Relaxed crystal structures

Au6InAl2 (C2/c), relaxed in r2SCAN:
{"group": "C2/c", "cell": {"a": 12.051, "b": 9.132, "c": 6.049, "beta": 96.92}, "sites": [["Au", "8f", 0.044, 0.1482, 0.0291], ["Au", "8f", 0.1428, 0.3265, 0.4172], ["Au", "8f", 0.2235, 0.3874, 0.913], ["In", "4e", 0, 0.5697, 0.25], ["Al", "8f", 0.1548, 0.1033, 0.6867]]}

Au5In (R32), relaxed in r2SCAN:
{"group": "R32", "cell": {"a": 5.071, "c": 14.601}, "sites": [["Au", "6c", 0, 0, 0.1682], ["Au", "9d", 0.6686, 0, 0], ["In", "3b", 0, 0, 0.5]]}

Y3Au4Al7 (C2/m), relaxed in r2SCAN:
{"group": "C2/m", "cell": {"a": 15.971, "b": 4.275, "c": 9.713, "beta": 126.58}, "sites": [["Y", "2a", 0, 0, 0], ["Y", "4i", 0.3113, 0, 0.3126], ["Au", "4i", 0.1257, 0, 0.8484], ["Au", "4i", 0.3448, 0, 0.7253], ["Al", "2c", 0, 0, 0.5], ["Al", "4i", 0.153, 0, 0.4243], ["Al", "4i", 0.3242, 0, 0.9689], ["Al", "4i", 0.4972, 0, 0.7051]]}

Y3Au4Al7 (Immm), relaxed in r2SCAN:
{"group": "Immm", "cell": {"a": 4.28, "b": 12.612, "c": 9.989}, "sites": [["Y", "2a", 0, 0, 0], ["Y", "4g", 0, 0.3066, 0], ["Au", "8l", 0, 0.3417, 0.3616], ["Al", "8l", 0, 0.1442, 0.2765], ["Al", "4j", 0.5, 0, 0.297], ["Al", "2c", 0, 0, 0.5]]}

Sr3Au4Al4 (I-43m), relaxed in r2SCAN:
{"group": "I-43m", "cell": {"a": 8.019}, "sites": [["Sr", "6b", 0, 0.5, 0.5], ["Au", "8c", 0.1893, 0.1893, 0.1893], ["Al", "8c", 0.3702, 0.3702, 0.3702]]}

Sr3Au4Al4 (Immm), relaxed in r2SCAN:
{"group": "Immm", "cell": {"a": 14.926, "b": 7.473, "c": 4.389}, "sites": [["Sr", "2d", 0.5, 0, 0.5], ["Sr", "4e", 0.1207, 0, 0], ["Al", "8n", 0.3211, 0.1907, 0], ["Au", "4f", 0.2189, 0.5, 0], ["Au", "4h", 0, 0.2108, 0.5]]}

Sr3Au4Al4 (I-43m), relaxed in PBEsol:
{"group": "I-43m", "cell": {"a": 7.974}, "sites": [["Sr", "6b", 0, 0.5, 0.5], ["Au", "8c", 0.1885, 0.1885, 0.1885], ["Al", "8c", 0.3691, 0.3691, 0.3691]]}

Pd5Au5In2 (C2/m), relaxed in r2SCAN:
{"group": "C2/m", "cell": {"a": 12.392, "b": 3.988, "c": 9.166, "beta": 117.73}, "sites": [["Pd", "2a", 0, 0, 0], ["Pd", "4i", 0.0817, 0, 0.7503], ["Pd", "4i", 0.1657, 0, 0.4987], ["Au", "2d", 0, 0.5, 0.5], ["Au", "4i", 0.2511, 0, 0.2541], ["Au", "4i", 0.3335, 0, 0.0005], ["In", "4i", 0.4174, 0, 0.7438]]}

Mg6AuIn3 (P4/mmm), relaxed in r2SCAN:
{"group": "P4/mmm", "cell": {"a": 3.234, "c": 20.877}, "sites": [["Au", "1a", 0, 0, 0], ["Mg", "2h", 0.5, 0.5, 0.0775], ["Mg", "2g", 0, 0, 0.1869], ["In", "2h", 0.5, 0.5, 0.291], ["Mg", "2g", 0, 0, 0.3953], ["In", "1d", 0.5, 0.5, 0.5]]}
